Relaxed crystal structures

Li2Zn3 (P4132), relaxed in r2SCAN:
{"group": "P4_132", "cell": {"a": 6.493}, "sites": [["Li", "8c", 0.0669, 0.0669, 0.0669], ["Zn", "12d", 0.125, 0.2055, 0.4555]]}

Li2MgZn2 (P41212), relaxed in r2SCAN:
{"group": "P4_12_12", "cell": {"a": 6.98, "c": 6.424}, "sites": [["Li", "8b", 0.8288, 0.5725, 0.9308], ["Zn", "8b", 0.8613, 0.6925, 0.3381], ["Mg", "4a", 0.9633, 0.9633, 0]]}

Li3MgZn4 (I-42d), relaxed in r2SCAN:
{"group": "I-42d", "cell": {"a": 6.184, "c": 12.327}, "sites": [["Li", "4a", 0, 0, 0], ["Mg", "4b", 0, 0, 0.5], ["Li", "8d", 0.2286, 0.25, 0.125], ["Zn", "8d", 0.7628, 0.25, 0.125], ["Zn", "8c", 0, 0, 0.2553]]}

Li3ScZn4 (I-42d), relaxed in r2SCAN:
{"group": "I-42d", "cell": {"a": 6.214, "c": 12.425}, "sites": [["Li", "4a", 0, 0, 0], ["Sc", "4b", 0, 0, 0.5], ["Li", "8d", 0.2165, 0.25, 0.125], ["Zn", "8d", 0.766, 0.25, 0.125], ["Zn", "8c", 0, 0, 0.2581]]}

Li7Zn13 (R3), no spin, relaxed in r2SCAN:
{"group": "R3", "cell": {"a": 9.237, "c": 11.095}, "sites": [["Zn", "3a", 0, 0, 0.06], ["Li", "3a", 0, 0, 0.6779], ["Li", "9b", 0.1269, 0.7457, 0.3071], ["Li", "9b", 0.3748, 0.2552, 0.4337], ["Zn", "9b", 0.8656, 0.8089, 0.2577], ["Zn", "9b", -0.005, 0.4173, 0.3674], ["Zn", "9b", 0.6764, 0.1674, 0.2036], ["Zn", "9b", 0.469, 0.6087, 0.1487]]}

Li7Zn10Al3 (R3), relaxed in r2SCAN:
{"group": "R3", "cell": {"a": 9.347, "c": 11.143}, "sites": [["Zn", "3a", 0, 0, 0.06], ["Li", "3a", 0, 0, 0.6816], ["Li", "9b", 0.1251, 0.7459, 0.3092], ["Li", "9b", 0.373, 0.2547, 0.4373], ["Zn", "9b", 0.8683, 0.8118, 0.2603], ["Al", "9b", 0.9894, 0.4123, 0.3667], ["Zn", "9b", 0.6849, 0.1699, 0.2058], ["Zn", "9b", 0.467, 0.6095, 0.1511]]}

Li3ZrZn4 (I-42d), relaxed in r2SCAN:
{"group": "I-42d", "cell": {"a": 6.118, "c": 12.818}, "sites": [["Li", "4a", 0, 0, 0], ["Zr", "4b", 0, 0, 0.5], ["Li", "8d", 0.2134, 0.25, 0.125], ["Zn", "8d", 0.7611, 0.25, 0.125], ["Zn", "8c", 0, 0, 0.2575]]}
